Relaxed structures from a DFT study of Ag on Ge's site in Ge (Fd-3m)

They can include metastable forms and reference structures, such as a clean host or a free molecule. Learned potentials proposed many of the starting structures, and made any amorphous part.

A periodic cell (AgGe215, charge -3), relaxed in HSE06:
216
Lattice="-16.9712 0.0001 0 -0.0001 16.9732 0 0 0 -16.9735" pbc="T T T"
Ge -16.274 0.717 -16.267
Ge -10.605 0.699 -16.264
Ge -4.952 0.703 -16.267
Ge -13.433 3.54 -16.267
Ge -7.781 3.545 -16.264
Ge -2.112 3.526 -16.267
Ge -4.931 6.346 -16.252
Ge -16.26 6.368 -16.267
Ge -10.602 6.403 -16.262
Ge -13.398 9.199 -16.262
Ge -2.13 9.196 -16.264
Ge -16.255 12.02 -16.264
Ge -4.988 12.018 -16.262
Ge -7.784 14.814 -16.262
Ge -2.125 14.849 -16.267
Ge -13.455 14.871 -16.252
Ge -7.795 9.21 -16.25
Ge -10.59 12.006 -16.249
Ge -12.018 2.122 -14.852
Ge -6.367 2.122 -14.852
Ge -0.707 2.122 -14.852
Ge -3.518 4.933 -14.856
Ge -9.193 4.971 -14.852
Ge -6.364 7.78 -14.907
Ge -0.707 7.783 -14.852
Ge -14.83 10.608 -14.852
Ag -9.193 10.608 -14.852
Ge -3.556 10.608 -14.852
Ge -12.021 13.437 -14.907
Ge -0.707 13.434 -14.852
Ge -9.193 16.246 -14.852
Ge -14.867 16.284 -14.856
Ge -14.867 4.933 -14.848
Ge -12.021 7.78 -14.797
Ge -6.364 13.437 -14.797
Ge -3.518 16.283 -14.848
Ge -13.455 6.346 -13.452
Ge -10.59 9.21 -13.454
Ge -7.795 12.006 -13.454
Ge -4.931 14.871 -13.452
Ge -13.433 0.704 -13.437
Ge -7.781 0.699 -13.44
Ge -2.112 0.717 -13.437
Ge -16.274 3.527 -13.437
Ge -10.605 3.545 -13.44
Ge -4.952 3.54 -13.437
Ge -7.784 6.403 -13.442
Ge -2.125 6.368 -13.437
Ge -16.255 9.196 -13.44
Ge -4.988 9.199 -13.442
Ge -13.398 12.018 -13.442
Ge -2.13 12.02 -13.44
Ge -16.26 14.849 -13.437
Ge -10.602 14.814 -13.442
Ge -14.848 2.121 -12.024
Ge -9.193 2.122 -12.026
Ge -3.538 2.123 -12.024
Ge -12.023 4.958 -12.021
Ge -6.378 4.966 -12.037
Ge -0.708 4.953 -12.024
Ge -14.843 7.777 -12.021
Ge -9.249 7.78 -12.023
Ge -3.551 7.793 -12.037
Ge -12.021 10.553 -12.023
Ge -0.707 10.608 -12.026
Ge -6.364 10.664 -12.023
Ge -14.835 13.423 -12.037
Ge -9.137 13.437 -12.023
Ge -3.543 13.439 -12.021
Ge -12.007 16.251 -12.037
Ge -6.362 16.259 -12.021
Ge -0.706 16.264 -12.024
Ge -16.262 0.705 -10.61
Ge -10.608 0.704 -10.611
Ge -4.952 0.706 -10.611
Ge -13.433 3.537 -10.611
Ge -7.778 3.54 -10.611
Ge -2.124 3.539 -10.61
Ge -10.592 6.346 -10.589
Ge -16.263 6.368 -10.611
Ge -4.956 6.371 -10.615
Ge -13.455 9.208 -10.589
Ge -7.784 9.199 -10.646
Ge -2.125 9.193 -10.611
Ge -16.26 12.024 -10.611
Ge -10.602 12.018 -10.646
Ge -4.931 12.008 -10.589
Ge -13.429 14.845 -10.615
Ge -2.122 14.849 -10.611
Ge -7.793 14.871 -10.589
Ge -12.021 2.121 -9.196
Ge -6.364 2.123 -9.197
Ge -0.707 2.122 -9.196
Ge -9.197 4.933 -9.177
Ge -14.848 4.953 -9.196
Ge -3.541 4.955 -9.199
Ge -12.023 7.777 -9.201
Ge -6.378 7.793 -9.21
Ge -0.708 7.78 -9.197
Ge -14.867 10.604 -9.177
Ge -9.193 10.608 -9.214
Ge -3.518 10.613 -9.177
Ge -12.007 13.423 -9.21
Ge -6.362 13.439 -9.201
Ge -0.706 13.437 -9.196
Ge -14.845 16.261 -9.199
Ge -9.188 16.284 -9.177
Ge -3.538 16.264 -9.196
Ge -13.434 0.705 -7.782
Ge -7.778 0.717 -7.77
Ge -2.123 0.706 -7.781
Ge -16.263 3.537 -7.781
Ge -10.607 3.527 -7.77
Ge -4.951 3.539 -7.782
Ge -13.433 6.368 -7.78
Ge -7.778 6.368 -7.784
Ge -2.124 6.366 -7.782
Ge -16.274 9.194 -7.77
Ge -10.605 9.196 -7.788
Ge -4.952 9.193 -7.784
Ge -13.433 12.023 -7.784
Ge -7.781 12.021 -7.788
Ge -2.112 12.023 -7.77
Ge -10.608 14.849 -7.784
Ge -4.953 14.849 -7.78
Ge -16.262 14.851 -7.782
Ge -14.848 2.122 -6.365
Ge -9.193 2.122 -6.365
Ge -3.538 2.122 -6.365
Ge -12.021 4.953 -6.364
Ge -6.364 4.953 -6.367
Ge -0.707 4.952 -6.365
Ge -14.848 7.78 -6.364
Ge -9.193 7.783 -6.365
Ge -3.538 7.78 -6.367
Ge -12.018 10.608 -6.365
Ge -6.367 10.608 -6.365
Ge -0.707 10.608 -6.365
Ge -14.848 13.437 -6.367
Ge -9.193 13.434 -6.365
Ge -3.538 13.437 -6.364
Ge -12.021 16.264 -6.367
Ge -6.365 16.264 -6.364
Ge -0.707 16.264 -6.365
Ge -10.607 0.717 -4.961
Ge -7.778 3.527 -4.961
Ge -4.952 6.368 -4.95
Ge -2.112 9.193 -4.961
Ge -16.274 12.023 -4.961
Ge -13.433 14.849 -4.95
Ge -16.263 0.706 -4.95
Ge -4.951 0.705 -4.948
Ge -13.434 3.539 -4.948
Ge -2.123 3.537 -4.95
Ge -16.262 6.366 -4.948
Ge -10.608 6.367 -4.947
Ge -13.433 9.193 -4.947
Ge -7.781 9.196 -4.942
Ge -10.605 12.021 -4.942
Ge -4.952 12.023 -4.947
Ge -7.778 14.849 -4.947
Ge -2.124 14.851 -4.948
Ge -9.188 4.933 -3.554
Ge -14.867 10.613 -3.554
Ge -3.518 10.604 -3.554
Ge -9.197 16.284 -3.554
Ge -12.021 2.123 -3.534
Ge -6.364 2.121 -3.534
Ge -0.707 2.122 -3.534
Ge -14.845 4.956 -3.531
Ge -3.538 4.952 -3.534
Ge -12.007 7.794 -3.521
Ge -6.362 7.777 -3.529
Ge -0.706 7.78 -3.534
Ge -9.193 10.608 -3.516
Ge -12.024 13.44 -3.53
Ge -6.378 13.423 -3.521
Ge -0.708 13.437 -3.534
Ge -14.848 16.264 -3.535
Ge -3.541 16.261 -3.531
Ge -13.433 0.707 -2.119
Ge -7.778 0.704 -2.12
Ge -2.124 0.705 -2.121
Ge -16.262 3.539 -2.121
Ge -10.608 3.54 -2.12
Ge -4.952 3.537 -2.119
Ge -7.793 6.346 -2.141
Ge -13.429 6.372 -2.116
Ge -2.122 6.368 -2.119
Ge -16.26 9.193 -2.12
Ge -10.602 9.199 -2.084
Ge -4.931 9.208 -2.141
Ge -13.455 12.008 -2.141
Ge -7.784 12.018 -2.084
Ge -2.125 12.023 -2.12
Ge -16.263 14.849 -2.119
Ge -4.956 14.845 -2.116
Ge -10.593 14.871 -2.141
Ge -14.848 2.123 -0.707
Ge -9.193 2.122 -0.704
Ge -3.538 2.121 -0.707
Ge -12.007 4.966 -0.694
Ge -6.362 4.958 -0.709
Ge -0.706 4.953 -0.707
Ge -14.835 7.794 -0.694
Ge -9.137 7.78 -0.708
Ge -3.543 7.777 -0.709
Ge -6.364 10.553 -0.708
Ge -0.707 10.608 -0.704
Ge -12.021 10.664 -0.707
Ge -14.843 13.439 -0.71
Ge -9.249 13.437 -0.707
Ge -3.551 13.423 -0.694
Ge -12.024 16.259 -0.71
Ge -6.378 16.251 -0.694
Ge -0.708 16.264 -0.707
